Relaxed structures from a DFT study of these cases:
- a 2-atom W cluster on a free monolayer of MoS2, with one top S in 16 missing
- a single W adatom on a free monolayer of MoS2, with one top S in 16 missing
- a 3-atom W cluster on a free monolayer of MoS2, with one top S in 16 missing
- a 4-atom W cluster on a free monolayer of MoS2, with one top S in 16 missing
- a 5-atom W cluster on a free monolayer of MoS2, with one top S in 16 missing
- a 6-atom W cluster on a free monolayer of MoS2, with one top S in 16 missing

They can include metastable forms and reference structures, such as a clean host or a free molecule. Learned potentials proposed many of the starting structures, and made any amorphous part.

A slab (Mo16S31W3, net moment 2 μB), relaxed in PBEsol with the first atom held:
50
Lattice="12.6927 0 0 -6.3464 10.9922 0 0 0 21.7" pbc="T T F"
S 1.587 0.916 2.052
S 11.108 1.089 1.868
S 3.042 9.104 1.868
S 4.721 0.958 2.017
S 7.884 0.966 1.96
S -0.004 3.712 2.007
S 3.165 3.689 2.042
S 6.309 3.708 2.016
S 9.481 3.733 1.983
S -1.613 6.448 2.001
S 1.561 6.423 2.007
S 4.774 6.444 2.049
S -0.061 9.191 1.984
S 6.347 9.181 1.989
S 7.895 6.479 2.052
S -3.231 9.191 2.052
Mo 4.619 10.178 3.249
Mo -0.011 1.869 3.535
Mo 9.495 1.872 3.491
Mo -1.609 4.612 3.546
Mo -0.021 7.363 3.546
Mo 3.153 7.351 3.535
Mo 1.558 10.109 3.491
Mo 3.162 1.857 3.592
Mo 6.322 1.867 3.553
Mo 1.57 4.611 3.57
Mo 4.75 4.609 3.59
Mo 7.9 4.603 3.555
Mo -3.188 7.357 3.574
Mo 6.32 7.41 3.611
Mo -4.825 10.088 3.612
Mo -1.605 10.124 3.555
S 11.098 0.874 5.009
S 3.223 9.22 5.009
S 4.756 0.947 5.123
S 7.931 0.938 5.052
S -0.028 3.692 5.094
S 3.151 3.698 5.135
S 6.336 3.684 5.122
S 9.5 3.665 5.077
S -1.584 6.431 5.104
S 1.566 6.454 5.094
S 0.008 9.208 5.078
S 1.535 0.917 5.163
S 7.968 6.423 5.173
S 4.75 6.487 5.162
S -3.146 9.155 5.173
W 5.745 9.528 5.491
W 6.656 7.637 6.667
W -4.854 9.683 6.666

A slab (Mo16S31W3, net moment 2 μB), relaxed in rev-vdW-DF2 with the first atom held:
50
Lattice="12.6927 0 0 -6.3464 10.9922 0 0 0 21.7" pbc="T T F"
S 1.587 0.916 2.052
S 11.113 1.073 1.879
S 3.063 9.114 1.879
S 4.731 0.955 2.014
S 7.896 0.964 1.964
S -0.001 3.711 2.007
S 3.17 3.693 2.035
S 6.321 3.709 2.014
S 9.488 3.731 1.989
S 1.568 6.428 2.008
S -1.612 6.453 2.007
S -0.052 9.193 1.989
S 6.351 9.184 2.004
S 4.781 6.451 2.052
S 7.903 6.48 2.063
S -3.224 9.191 2.063
Mo 4.637 10.174 3.298
Mo 9.503 1.87 3.517
Mo 1.568 10.111 3.517
Mo -0.007 1.87 3.558
Mo 3.17 1.859 3.603
Mo 6.33 1.867 3.571
Mo -1.603 4.614 3.568
Mo 1.576 4.612 3.586
Mo 4.757 4.608 3.604
Mo 7.906 4.602 3.579
Mo -3.184 7.36 3.607
Mo -0.015 7.365 3.568
Mo 3.159 7.354 3.559
Mo 6.326 7.412 3.643
Mo -4.82 10.091 3.644
Mo -1.596 10.128 3.579
S 7.936 0.94 5.097
S 11.107 0.884 5.065
S -0.021 3.696 5.135
S 9.509 3.666 5.121
S -1.574 6.431 5.15
S 1.571 6.453 5.135
S 0.016 9.208 5.121
S 3.224 9.215 5.065
S 1.55 0.935 5.199
S 4.761 0.953 5.162
S 3.158 3.699 5.168
S 6.338 3.683 5.162
S 7.976 6.416 5.224
S 4.747 6.474 5.199
S -3.132 9.16 5.225
W 5.775 9.517 5.561
W 6.678 7.629 6.764
W -4.832 9.677 6.765

A slab (Mo16S31W3), relaxed in PBEsol with the first atom held:
50
Lattice="12.6927 0 0 -6.3464 10.9922 0 0 0 21.7" pbc="T T F"
S 1.587 0.916 2.052
S 11.101 1.066 1.916
S 3.056 9.116 1.916
S 7.909 0.948 2.024
S -0.021 3.72 2.035
S 1.543 6.429 2.035
S 6.355 9.173 2.037
S 4.741 0.943 2.059
S 3.16 3.689 2.054
S 6.329 3.693 2.059
S 9.489 3.708 2.051
S 4.776 6.439 2.052
S -1.639 6.46 2.087
S 7.91 6.457 2.12
S -3.208 9.184 2.12
S -0.038 9.192 2.052
Mo 4.649 10.158 3.313
Mo 3.157 7.337 3.55
Mo 9.512 1.846 3.561
Mo 0 1.868 3.55
Mo 3.155 1.86 3.603
Mo 6.335 1.857 3.599
Mo -1.607 4.608 3.605
Mo 1.565 4.611 3.59
Mo 4.742 4.609 3.603
Mo 7.907 4.577 3.622
Mo -0.019 7.358 3.605
Mo 6.299 7.392 3.647
Mo -4.823 10.112 3.647
Mo -1.581 10.127 3.622
Mo 1.586 10.103 3.561
Mo -3.194 7.358 3.671
S 11.164 0.826 5.054
S 7.942 0.929 5.121
S 9.517 3.644 5.14
S -0.013 3.678 5.127
S 3.146 3.698 5.148
S 1.584 6.444 5.127
S 0.031 9.2 5.14
S 3.296 9.182 5.054
S 1.533 0.944 5.162
S 4.752 0.97 5.158
S 6.311 3.671 5.158
S -1.578 6.425 5.174
S 7.879 6.377 5.191
S 4.724 6.471 5.162
S -3.155 9.251 5.191
W 5.778 9.506 5.634
W 7.726 8.382 6.486
W 6.308 9.2 7.992

A slab (Mo16S31W3), relaxed in rev-vdW-DF2 with the first atom held:
50
Lattice="12.6927 0 0 -6.3464 10.9922 0 0 0 21.7" pbc="T T F"
S 1.587 0.916 2.052
S 11.104 1.054 1.92
S 3.069 9.122 1.92
S 7.912 0.947 2.023
S -0.016 3.718 2.037
S 9.493 3.708 2.049
S 1.549 6.428 2.037
S -0.034 9.191 2.049
S 6.35 9.177 2.036
S 4.745 0.943 2.057
S 3.163 3.689 2.054
S 6.333 3.693 2.057
S 4.777 6.441 2.052
S -1.633 6.458 2.082
S 7.911 6.458 2.114
S -3.207 9.186 2.114
Mo 4.658 10.155 3.351
Mo 9.515 1.845 3.579
Mo 0.001 1.865 3.571
Mo 3.158 1.858 3.622
Mo 6.338 1.857 3.618
Mo -1.603 4.608 3.623
Mo 1.569 4.61 3.611
Mo 4.747 4.609 3.621
Mo 7.91 4.579 3.636
Mo 3.162 7.34 3.571
Mo -0.016 7.358 3.623
Mo -1.58 10.126 3.636
Mo 1.59 10.103 3.579
Mo -3.191 7.358 3.68
Mo 6.302 7.397 3.666
Mo -4.825 10.109 3.666
S 11.163 0.838 5.106
S 3.286 9.179 5.106
S 1.538 0.942 5.201
S 7.945 0.929 5.159
S 4.754 0.966 5.196
S 9.518 3.647 5.177
S -0.012 3.677 5.167
S 3.151 3.696 5.187
S 6.317 3.673 5.196
S -1.579 6.427 5.21
S 1.586 6.445 5.166
S 7.884 6.385 5.224
S 4.729 6.471 5.201
S -3.157 9.245 5.224
S 0.031 9.199 5.177
W 5.798 9.496 5.688
W 7.734 8.378 6.6
W 6.289 9.212 8.08

A slab (Mo16S31W4, net moment 2 μB), relaxed in r2SCAN+rVV10 with the first atom held:
51
Lattice="12.6927 0 0 -6.3464 10.9922 0 0 0 21.7" pbc="T T F"
S 1.587 0.916 2.052
S 11.132 1.04 1.893
S 3.059 9.049 1.891
S 6.343 9.142 1.945
S 4.729 0.933 2.022
S 7.908 0.91 1.991
S 6.3 3.653 2.023
S 9.516 3.67 2.018
S -0.028 9.131 2.019
S -0.011 3.686 2.056
S 3.155 3.658 2.079
S -1.601 6.401 2.066
S 1.545 6.383 2.054
S 4.75 6.382 2.054
S 7.91 6.417 2.064
S -3.212 9.15 2.062
Mo 4.655 10.116 3.266
Mo 9.517 1.805 3.533
Mo 1.589 10.062 3.534
Mo 0.006 1.837 3.575
Mo 3.171 1.819 3.626
Mo 6.331 1.821 3.58
Mo 7.894 4.522 3.571
Mo -1.613 4.566 3.619
Mo 1.566 4.574 3.63
Mo 4.754 4.562 3.629
Mo -3.181 7.315 3.59
Mo -0.018 7.327 3.618
Mo 3.157 7.295 3.572
Mo 6.291 7.385 3.588
Mo -4.856 10.076 3.587
Mo -1.581 10.111 3.569
S 11.147 0.792 5.058
S 7.947 0.888 5.099
S 9.49 3.597 5.13
S 0.02 9.19 5.129
S 3.286 9.158 5.055
S 1.55 0.872 5.217
S 4.769 0.914 5.161
S -0.025 3.642 5.165
S 6.338 3.626 5.162
S 3.159 3.653 5.187
S 7.887 6.301 5.158
S -1.613 6.408 5.216
S 1.58 6.419 5.163
S 4.767 6.444 5.211
S -3.125 9.229 5.162
W 5.801 9.466 5.489
W -3.53 7.526 6.679
W 6.672 7.484 6.743
W -4.743 9.728 6.742

A slab (Mo16S31W4), relaxed in r2SCAN+rVV10 with the first atom held:
51
Lattice="12.6927 0 0 -6.3464 10.9922 0 0 0 21.7" pbc="T T F"
S 1.587 0.916 2.052
S 8.026 6.375 1.902
S 4.754 0.919 2.041
S 7.917 0.912 2.018
S 9.551 3.636 1.999
S 0.026 3.659 2.038
S 6.324 3.66 2.012
S -1.537 6.395 2.013
S 4.673 6.389 1.961
S -3.153 9.17 2.015
S 0.003 9.161 2.044
S 6.323 9.172 1.986
S 11.129 0.885 2.062
S 3.182 3.659 2.056
S 1.593 6.414 2.055
S 3.188 9.178 2.069
Mo 6.364 7.261 3.367
Mo 7.945 4.57 3.518
Mo -3.148 7.318 3.528
Mo -4.783 10.031 3.549
Mo 0.009 1.834 3.605
Mo 3.192 1.829 3.607
Mo 6.344 1.839 3.589
Mo 9.495 1.813 3.564
Mo -1.571 4.568 3.577
Mo 1.599 4.58 3.61
Mo 4.773 4.609 3.589
Mo 0.009 7.33 3.599
Mo 3.181 7.348 3.603
Mo 4.801 10.048 3.633
Mo -1.581 10.089 3.595
Mo 1.577 10.1 3.593
S 7.926 6.437 5.043
S 1.564 0.854 5.143
S 6.372 3.689 5.116
S 9.503 3.665 5.105
S -1.594 6.405 5.124
S 4.856 6.55 5.128
S -3.244 9.134 5.137
S 4.774 0.92 5.161
S 7.927 0.928 5.151
S 11.092 0.929 5.18
S 0.004 3.669 5.158
S 3.201 3.678 5.158
S 1.597 6.418 5.157
S -0.005 9.166 5.156
S 3.176 9.183 5.199
W 6.428 8.612 5.662
W 4.963 10.164 6.706
W -4.453 8.87 7.213
W -5.494 10.898 7.257

A slab (Mo16S31W4, net moment 2 μB), relaxed in r2SCAN+rVV10 with the first atom held:
51
Lattice="12.6927 0 0 -6.3464 10.9922 0 0 0 21.7" pbc="T T F"
S 1.587 0.916 2.052
S 11.128 1.043 1.893
S 3.063 9.057 1.893
S 6.348 9.146 1.949
S 4.729 0.941 2.017
S 7.909 0.917 1.988
S -0.015 3.698 2.049
S 6.298 3.658 2.017
S 9.516 3.678 2.013
S 1.538 6.388 2.049
S -0.025 9.137 2.013
S 3.151 3.664 2.076
S -1.613 6.414 2.064
S 4.748 6.392 2.052
S 7.902 6.426 2.054
S -3.212 9.161 2.054
Mo 4.663 10.119 3.27
Mo 9.513 1.814 3.531
Mo 1.587 10.071 3.531
Mo 0.002 1.848 3.567
Mo 3.168 1.825 3.621
Mo 6.331 1.828 3.574
Mo 7.893 4.531 3.563
Mo -1.617 4.575 3.614
Mo 1.561 4.582 3.626
Mo 4.752 4.569 3.621
Mo -3.198 7.33 3.583
Mo -0.022 7.337 3.614
Mo 3.149 7.298 3.568
Mo 6.291 7.388 3.588
Mo -4.851 10.074 3.589
Mo -1.575 10.116 3.563
S 11.147 0.802 5.047
S 3.281 9.162 5.048
S 7.946 0.895 5.096
S 9.487 3.607 5.123
S 7.882 6.308 5.15
S -3.12 9.237 5.15
S 0.022 9.197 5.123
S 1.548 0.876 5.206
S 4.769 0.919 5.155
S 6.337 3.635 5.155
S -0.029 3.651 5.16
S 3.157 3.66 5.179
S -1.622 6.42 5.217
S 1.572 6.424 5.161
S 4.763 6.445 5.206
W 5.778 9.475 5.518
W -3.533 7.523 6.64
W 6.631 7.465 6.707
W -4.747 9.741 6.707

A slab (Mo16S31W4), relaxed in r2SCAN+rVV10 with the first atom held:
51
Lattice="12.6927 0 0 -6.3464 10.9922 0 0 0 21.7" pbc="T T F"
S 1.587 0.916 2.052
S 4.662 6.401 1.897
S 8.071 6.402 1.897
S 4.779 0.941 2.015
S 7.954 0.94 2.015
S 0.02 3.691 2.003
S 3.172 3.666 1.992
S 6.366 3.675 1.972
S 9.561 3.666 1.992
S -1.547 6.455 2.008
S 1.587 6.455 2.008
S 0.02 9.208 2.033
S 6.366 9.191 2.012
S 11.146 0.916 2.052
S -3.166 9.218 2.05
S 3.206 9.219 2.05
Mo 6.366 7.226 3.32
Mo 4.773 4.601 3.517
Mo 7.96 4.601 3.517
Mo 0.02 1.878 3.583
Mo 3.205 1.854 3.567
Mo 6.367 1.869 3.565
Mo 9.528 1.854 3.566
Mo -1.564 4.614 3.556
Mo 1.604 4.614 3.557
Mo -3.143 7.37 3.551
Mo 0.02 7.369 3.578
Mo 3.183 7.37 3.55
Mo -4.772 10.071 3.613
Mo -1.563 10.132 3.588
Mo 1.603 10.132 3.588
Mo 4.812 10.071 3.614
S 4.813 6.48 5.045
S 7.919 6.48 5.045
S 4.786 0.967 5.138
S 7.947 0.966 5.138
S 0.02 3.724 5.12
S 3.207 3.706 5.101
S 6.367 3.717 5.084
S 9.526 3.706 5.101
S -1.571 6.442 5.113
S 1.611 6.442 5.113
S 0.02 9.199 5.143
S 1.592 0.982 5.167
S 11.141 0.982 5.168
S -3.175 9.197 5.186
S 3.215 9.197 5.186
W 6.365 8.417 5.661
W -5.022 10.149 6.732
W 5.061 10.148 6.731
W 6.369 8.862 8.27

A slab (Mo16S31W4), relaxed in r2SCAN+rVV10 with the first atom held:
51
Lattice="12.6927 0 0 -6.3464 10.9922 0 0 0 21.7" pbc="T T F"
S 1.587 0.916 2.052
S 4.746 6.352 1.739
S 1.483 6.415 1.873
S 8.046 6.405 1.854
S 3.195 9.236 1.943
S 6.35 9.254 1.944
S 4.77 0.93 2.038
S 7.938 0.902 2.043
S 3.153 3.646 1.967
S 6.359 3.642 1.974
S -0.003 3.692 1.985
S 9.511 3.679 1.99
S -1.596 6.446 1.982
S -3.184 9.231 2.045
S 0.012 9.224 2.031
S 11.102 0.921 2.055
Mo 6.359 7.301 3.228
Mo 3.177 7.325 3.27
Mo -1.594 4.617 3.543
Mo 1.603 4.632 3.516
Mo 4.746 4.604 3.464
Mo 7.913 4.635 3.516
Mo -3.179 7.374 3.529
Mo -0.012 7.379 3.522
Mo 6.356 1.843 3.585
Mo 0.019 1.886 3.557
Mo 3.19 1.855 3.576
Mo 9.477 1.875 3.572
Mo 1.649 10.042 3.597
Mo 4.76 9.974 3.594
Mo -4.808 10.066 3.615
Mo -1.579 10.117 3.604
S 4.736 6.541 5.011
S 1.678 6.586 5.011
S 7.824 6.578 5.018
S 7.962 0.894 5.146
S 11.114 1.006 5.058
S 0.021 3.747 5.092
S 3.191 3.734 5.075
S 6.324 3.733 5.07
S 9.482 3.739 5.098
S -1.592 6.454 5.08
S 0.048 9.163 5.143
S 1.566 0.955 5.172
S 4.773 0.953 5.155
S -3.204 9.174 5.164
W 6.095 8.524 5.502
W 3.443 8.526 5.625
W -5.635 10.317 6.714
W 4.638 10.469 6.745
S 2.911 9.319 7.791

A slab (Mo16S31W4), relaxed in PBEsol with the first atom held:
51
Lattice="12.6927 0 0 -6.3464 10.9922 0 0 0 21.7" pbc="T T F"
S 1.587 0.916 2.052
S 8.035 6.368 1.898
S 4.753 0.919 2.047
S 7.915 0.911 2.022
S 9.552 3.634 2.003
S 0.027 3.658 2.04
S 6.32 3.659 2.019
S -1.537 6.393 2.017
S 4.665 6.382 1.96
S -3.15 9.174 2.014
S 0 9.161 2.049
S 6.318 9.173 1.975
S 11.132 0.881 2.066
S 3.184 3.655 2.063
S 1.591 6.411 2.057
S 3.187 9.18 2.069
Mo 6.368 7.257 3.345
Mo 7.947 4.571 3.513
Mo -3.153 7.32 3.52
Mo -4.787 10.029 3.533
Mo 0.014 1.834 3.603
Mo 3.188 1.824 3.604
Mo 6.344 1.838 3.586
Mo 9.495 1.81 3.56
Mo -1.572 4.565 3.573
Mo 1.598 4.578 3.606
Mo 4.771 4.609 3.589
Mo 0.008 7.329 3.594
Mo 3.178 7.349 3.596
Mo 4.801 10.042 3.624
Mo -1.584 10.091 3.592
Mo 1.577 10.099 3.588
S 7.92 6.443 5.027
S 1.551 0.83 5.143
S 7.928 0.926 5.14
S 0.003 3.669 5.146
S 3.198 3.673 5.146
S 6.374 3.688 5.104
S 9.503 3.663 5.092
S -1.598 6.405 5.107
S 1.596 6.417 5.142
S 4.863 6.562 5.106
S -3.26 9.139 5.119
S -0.006 9.165 5.142
S 4.773 0.92 5.152
S 11.098 0.927 5.159
S 3.177 9.179 5.185
W 6.437 8.604 5.626
W 4.962 10.156 6.665
W -4.455 8.87 7.194
W -5.509 10.871 7.246

A slab (Mo16S31W4), relaxed in rev-vdW-DF2 with the first atom held:
51
Lattice="12.6927 0 0 -6.3464 10.9922 0 0 0 21.7" pbc="T T F"
S 1.587 0.916 2.052
S 8.024 6.377 1.912
S 7.915 0.914 2.026
S 9.551 3.639 2.007
S 0.026 3.663 2.044
S 6.321 3.663 2.024
S -1.538 6.4 2.025
S 4.676 6.392 1.973
S -3.153 9.175 2.02
S 6.322 9.174 1.989
S 4.753 0.923 2.051
S 11.13 0.884 2.075
S 3.183 3.662 2.067
S 1.593 6.418 2.065
S 0.003 9.164 2.055
S 3.189 9.183 2.08
Mo 6.366 7.268 3.392
Mo 7.946 4.572 3.54
Mo -3.155 7.325 3.549
Mo 0.017 1.837 3.625
Mo 3.186 1.827 3.624
Mo 6.344 1.841 3.611
Mo 9.492 1.817 3.583
Mo -1.572 4.569 3.597
Mo 1.599 4.582 3.631
Mo 4.771 4.614 3.614
Mo 0.009 7.333 3.621
Mo 3.182 7.352 3.625
Mo -4.786 10.036 3.564
Mo -1.584 10.094 3.615
Mo 1.577 10.105 3.616
Mo 4.805 10.044 3.655
S 6.372 3.691 5.15
S 9.504 3.667 5.139
S 7.927 6.436 5.077
S 1.553 0.842 5.188
S 4.77 0.924 5.195
S 7.926 0.932 5.186
S 11.096 0.938 5.201
S 0.004 3.672 5.19
S 3.198 3.677 5.191
S -1.597 6.409 5.153
S 1.597 6.42 5.189
S 4.858 6.558 5.166
S -3.254 9.144 5.167
S -0.008 9.17 5.188
S 3.173 9.184 5.233
W 6.444 8.626 5.692
W 4.976 10.181 6.749
W -4.446 8.882 7.279
W -5.488 10.906 7.334

A slab (Mo16S31W4), relaxed in PBEsol with the first atom held:
51
Lattice="12.6927 0 0 -6.3464 10.9922 0 0 0 21.7" pbc="T T F"
S 1.587 0.916 2.052
S 4.657 6.399 1.905
S 8.073 6.399 1.905
S 4.779 0.943 2.015
S 7.951 0.943 2.015
S 0.019 3.688 2.005
S 3.169 3.669 1.991
S 6.365 3.676 1.976
S 9.561 3.669 1.991
S -1.55 6.459 2.01
S 1.587 6.46 2.01
S 0.019 9.211 2.032
S 6.365 9.197 2.024
S 11.144 0.916 2.052
S -3.175 9.224 2.06
S 3.213 9.224 2.06
Mo 6.365 7.224 3.321
Mo -1.566 4.615 3.547
Mo 1.604 4.615 3.547
Mo 4.767 4.601 3.513
Mo 7.964 4.601 3.513
Mo -3.15 7.37 3.547
Mo 3.188 7.37 3.547
Mo 0.019 1.867 3.574
Mo 3.203 1.858 3.558
Mo 6.365 1.87 3.559
Mo 9.527 1.858 3.557
Mo 0.019 7.374 3.57
Mo -4.778 10.09 3.612
Mo -1.564 10.137 3.58
Mo 1.602 10.137 3.58
Mo 4.816 10.09 3.612
S 4.813 6.474 5.031
S 7.917 6.474 5.031
S 4.782 0.969 5.124
S 7.949 0.969 5.123
S 0.019 3.721 5.099
S 3.202 3.706 5.086
S 6.365 3.717 5.069
S 9.529 3.705 5.086
S -1.571 6.442 5.096
S 1.609 6.442 5.096
S 0.019 9.204 5.126
S 1.601 0.989 5.168
S 11.13 0.989 5.168
S -3.178 9.206 5.175
S 3.216 9.206 5.175
W 6.365 8.395 5.673
W -5.016 10.152 6.67
W 5.053 10.152 6.67
W 6.366 8.881 8.245

A slab (Mo16S31W4), relaxed in rev-vdW-DF2 with the first atom held:
51
Lattice="12.6927 0 0 -6.3464 10.9922 0 0 0 21.7" pbc="T T F"
S 1.587 0.916 2.052
S 4.666 6.409 1.899
S 8.064 6.409 1.899
S 4.778 0.946 2.009
S 7.952 0.947 2.009
S 0.019 3.689 2.001
S 3.171 3.672 1.986
S 6.365 3.683 1.968
S 9.56 3.672 1.986
S -1.549 6.461 2.004
S 1.587 6.461 2.004
S 0.019 9.213 2.026
S 6.365 9.199 2.022
S 11.144 0.916 2.052
S -3.172 9.226 2.053
S 3.21 9.226 2.053
Mo 6.365 7.235 3.344
Mo 4.771 4.607 3.526
Mo 7.96 4.607 3.526
Mo 0.019 1.873 3.59
Mo 3.205 1.862 3.572
Mo 6.365 1.875 3.571
Mo 9.526 1.862 3.572
Mo -1.566 4.618 3.562
Mo 1.604 4.618 3.562
Mo -3.148 7.374 3.559
Mo 0.019 7.376 3.584
Mo 3.186 7.374 3.559
Mo -4.773 10.081 3.633
Mo -1.563 10.139 3.594
Mo 1.6 10.139 3.594
Mo 4.811 10.081 3.633
S 0.019 3.725 5.136
S 3.204 3.712 5.12
S 6.365 3.721 5.103
S 9.526 3.712 5.12
S -1.571 6.446 5.13
S 1.609 6.446 5.13
S 4.806 6.477 5.072
S 7.925 6.477 5.071
S 1.603 0.996 5.197
S 4.785 0.973 5.156
S 7.945 0.973 5.156
S 11.128 0.996 5.197
S -3.168 9.203 5.21
S 0.019 9.205 5.16
S 3.206 9.203 5.21
W 6.365 8.423 5.694
W -5.024 10.162 6.765
W 5.061 10.161 6.764
W 6.368 8.856 8.321

A slab (Mo16S31W5, net moment 2 μB), relaxed in r2SCAN+rVV10 with the first atom held:
52
Lattice="12.6927 0 0 -6.3464 10.9922 0 0 0 21.7" pbc="T T F"
S 1.587 0.916 2.052
S 11.102 1.024 1.897
S 3.062 9.099 1.904
S 4.725 0.945 2.026
S 7.888 0.943 1.976
S -0.013 3.698 2.006
S 6.293 3.682 2.028
S 9.475 3.694 1.997
S -1.619 6.43 2.007
S 1.55 6.401 2.013
S -3.218 9.18 2.045
S -0.053 9.172 1.997
S 6.333 9.164 2.009
S 3.162 3.684 2.053
S 4.758 6.428 2.075
S 7.883 6.459 2.073
Mo 4.643 10.131 3.334
Mo 9.494 1.832 3.519
Mo -0.02 1.86 3.543
Mo 1.555 10.099 3.517
Mo 6.326 1.846 3.575
Mo 3.163 1.859 3.611
Mo -1.611 4.593 3.562
Mo 1.559 4.592 3.591
Mo 4.743 4.588 3.621
Mo 7.887 4.559 3.574
Mo -0.025 7.337 3.565
Mo 3.133 7.321 3.56
Mo -3.158 7.351 3.578
Mo 6.28 7.415 3.644
Mo -4.814 10.08 3.602
Mo -1.607 10.107 3.57
S 11.115 0.849 5.052
S 4.753 0.931 5.146
S 7.929 0.918 5.095
S 9.5 3.638 5.101
S -0.04 3.669 5.124
S -1.59 6.418 5.131
S 1.551 6.43 5.132
S 7.956 6.378 5.099
S -0.003 9.184 5.106
S 3.198 9.186 5.053
S 1.538 0.914 5.156
S 3.139 3.688 5.172
S 6.329 3.654 5.157
S 4.723 6.494 5.235
S -3.174 9.233 5.199
W 5.665 9.52 5.714
W 7.465 8.06 6.627
W -5.42 10.824 7.185
W 5.232 7.693 7.285
W -3.574 9.593 7.603

A slab (Mo16S31W5), relaxed in r2SCAN+rVV10 with the first atom held:
52
Lattice="12.6927 0 0 -6.3464 10.9922 0 0 0 21.7" pbc="T T F"
S 1.587 0.916 2.052
S 11.108 1.02 1.919
S 3.133 9.144 1.948
S 4.74 0.957 2.012
S 7.902 0.951 1.969
S 0.003 3.729 1.985
S 3.165 3.699 2.017
S 6.323 3.701 1.996
S 9.503 3.734 1.969
S 1.583 6.445 2.009
S -1.6 6.461 2.005
S 4.764 6.457 2.047
S 7.918 6.468 2.042
S -0.014 9.199 1.994
S -3.191 9.196 2.075
S 6.387 9.169 2.068
Mo 4.713 10.147 3.413
Mo -0.02 1.906 3.534
Mo 9.496 1.893 3.499
Mo -1.594 4.621 3.546
Mo 1.59 10.109 3.527
Mo 3.174 1.88 3.577
Mo 6.337 1.87 3.555
Mo 1.576 4.621 3.567
Mo 4.758 4.604 3.574
Mo 7.913 4.598 3.55
Mo -3.172 7.345 3.587
Mo -0.003 7.368 3.561
Mo 3.156 7.361 3.575
Mo 6.345 7.364 3.62
Mo -4.774 10.1 3.648
Mo -1.554 10.13 3.576
S 11.08 0.953 5.038
S 1.532 0.982 5.149
S 4.771 0.969 5.13
S 7.944 0.953 5.078
S -0.019 3.711 5.111
S 3.161 3.707 5.134
S 6.344 3.689 5.123
S 9.512 3.682 5.092
S -1.573 6.429 5.12
S 1.568 6.449 5.123
S 0.042 9.202 5.114
S 3.229 9.216 5.085
S 4.75 6.444 5.172
S 7.949 6.391 5.184
S -3.067 9.162 5.16
W 5.951 9.476 5.732
W 6.513 7.304 6.715
W -4.639 9.205 6.876
W 11.194 0.069 7.241
W 0.735 0.419 7.395

A slab (Mo16S31W5), relaxed in r2SCAN+rVV10 with the first atom held:
52
Lattice="12.6927 0 0 -6.3464 10.9922 0 0 0 21.7" pbc="T T F"
S 1.587 0.916 2.052
S 11.106 1.032 1.908
S 3.036 9.123 1.886
S 4.729 0.941 2.028
S 7.885 0.958 1.977
S -0.007 3.739 1.974
S 3.164 3.697 2.029
S 6.312 3.691 2.017
S 9.489 3.726 1.976
S 1.562 6.436 2.001
S 4.776 6.442 2.039
S 7.916 6.441 2.022
S -1.616 6.46 1.994
S -0.076 9.204 2.004
S 6.332 9.155 2.023
S -3.256 9.212 2.075
Mo 4.612 10.111 3.328
Mo 0.001 1.909 3.51
Mo 9.501 1.889 3.505
Mo -1.61 4.62 3.543
Mo 3.154 7.361 3.532
Mo 1.548 10.11 3.525
Mo 3.176 1.871 3.597
Mo 6.324 1.86 3.574
Mo 1.564 4.619 3.565
Mo 4.755 4.606 3.587
Mo 7.902 4.592 3.56
Mo -3.207 7.35 3.563
Mo -0.023 7.366 3.556
Mo 6.374 7.356 3.594
Mo -1.616 10.128 3.603
Mo -4.867 10.098 3.651
S 11.125 0.906 5.037
S 1.544 1.014 5.136
S 7.943 0.951 5.085
S -0.028 3.706 5.102
S 3.15 3.718 5.146
S 6.334 3.69 5.141
S 9.511 3.672 5.099
S -1.595 6.438 5.106
S 1.573 6.453 5.105
S -0.002 9.196 5.113
S 3.162 9.18 5.061
S 4.753 0.958 5.157
S 7.987 6.402 5.223
S 4.803 6.486 5.188
S -3.162 9.155 5.18
W 5.605 9.354 5.625
W 6.632 7.459 6.714
W -4.873 9.688 6.676
W 11.9 0.279 7.23
W 1.35 0.994 7.499

A slab (Mo16S31W5), relaxed in r2SCAN+rVV10 with the first atom held:
52
Lattice="12.6927 0 0 -6.3464 10.9922 0 0 0 21.7" pbc="T T F"
S 1.587 0.916 2.052
S 4.668 6.395 1.897
S 8.052 6.412 1.896
S 4.779 0.938 1.992
S 7.947 0.935 1.982
S 0.018 3.659 2.024
S 3.172 3.665 1.994
S 6.361 3.682 1.969
S 9.559 3.674 1.982
S -1.543 6.425 2.003
S 1.583 6.425 2.006
S -3.147 9.192 2.022
S 0.027 9.178 2.008
S 3.207 9.196 2.033
S 6.365 9.201 2.005
S 11.152 0.904 2.062
Mo 6.348 7.253 3.328
Mo 9.509 1.849 3.538
Mo 6.367 1.86 3.546
Mo 4.771 4.603 3.52
Mo 7.956 4.609 3.507
Mo -3.135 7.354 3.542
Mo 3.178 7.352 3.545
Mo 3.212 1.85 3.561
Mo 0.025 1.851 3.612
Mo -1.566 4.594 3.563
Mo 1.603 4.594 3.566
Mo 0.021 7.349 3.568
Mo -4.735 10.047 3.593
Mo 4.796 10.037 3.621
Mo -1.551 10.12 3.559
Mo 1.605 10.127 3.558
S 7.905 6.498 5.037
S 1.63 0.937 5.137
S 4.797 0.952 5.119
S 7.946 0.954 5.118
S 0.019 3.702 5.138
S 3.213 3.695 5.106
S 6.37 3.709 5.073
S 9.51 3.695 5.093
S -1.57 6.426 5.111
S 1.608 6.43 5.113
S 4.818 6.495 5.054
S 0.029 9.195 5.115
S 11.088 0.952 5.159
S -3.121 9.182 5.157
S 3.18 9.183 5.184
W 6.317 8.539 5.634
W -4.813 10.073 6.721
W 4.933 10.196 6.676
W 6.677 8.732 8.284
W 6.294 10.979 8.523
